Relaxed surfaces of Ca4Ga3Ge (Pmm2)

Miller indices refer to the conventional cell with roughly a = 4.2 Å, b = 4.5 Å, c = 11.2 Å. A slab's termination, or an adsorbate's site, needn't be the most stable one. Unless it was free, the lattice is the bulk crystal's, which may come from another functional.

A (001) slab (Ca4Ga3Ge), relaxed in RPBE with the first 4 atoms held:
8
Lattice="4.2867 0 0 0 4.5193 0 0 0 23.8396" pbc="T T F"
Ca 0 2.26 6.261
Ga 2.143 0 7.046
Ga 0 0 8.621
Ca 2.143 2.26 9.482
Ca 0 0 11.929
Ge 2.143 2.26 12.703
Ga 0 2.26 14.347
Ca 2.143 0 14.995

A (001) slab with N added as an adsorbate (Ca8Ga6Ge2N), relaxed in RPBE with the first 8 atoms held:
17
Lattice="4.2867 4.5193 0 -4.2867 4.5193 0 0 0 23.8396" pbc="T T F"
Ca -2.143 4.519 6.345
Ca 2.143 4.519 6.345
Ga 0 2.26 6.992
Ga 0 6.779 6.992
Ge -2.143 2.26 8.637
Ge 2.143 2.26 8.637
Ca 0 0 9.41
Ca 0 4.519 9.41
Ca -2.144 2.26 11.784
Ca 2.143 2.26 11.917
Ga 0 0 12.671
Ga 0 4.52 12.671
Ga 2.143 4.293 14.277
Ga -2.144 4.745 14.277
N 2.143 2.26 14.609
Ca -0.089 2.26 14.981
Ca 0.088 6.779 14.981

A (001) slab with N added as an adsorbate (Ca8Ga6Ge2N), relaxed in RPBE with the first 8 atoms held:
17
Lattice="4.2867 4.5193 0 -4.2867 4.5193 0 0 0 23.8396" pbc="T T F"
Ca -2.143 4.519 6.345
Ca 2.143 4.519 6.345
Ga 0 2.26 6.992
Ga 0 6.779 6.992
Ge -2.143 2.26 8.637
Ge 2.143 2.26 8.637
Ca 0 0 9.41
Ca 0 4.519 9.41
Ca -2.143 2.331 11.85
Ca -2.143 6.623 11.865
Ga 0.117 4.546 12.682
Ga 4.169 4.546 12.682
Ga -2.143 4.604 14.21
Ga 2.143 4.33 14.269
Ca -0.165 2.284 15.179
Ca 0.165 6.803 15.179
N -2.143 3.218 15.452
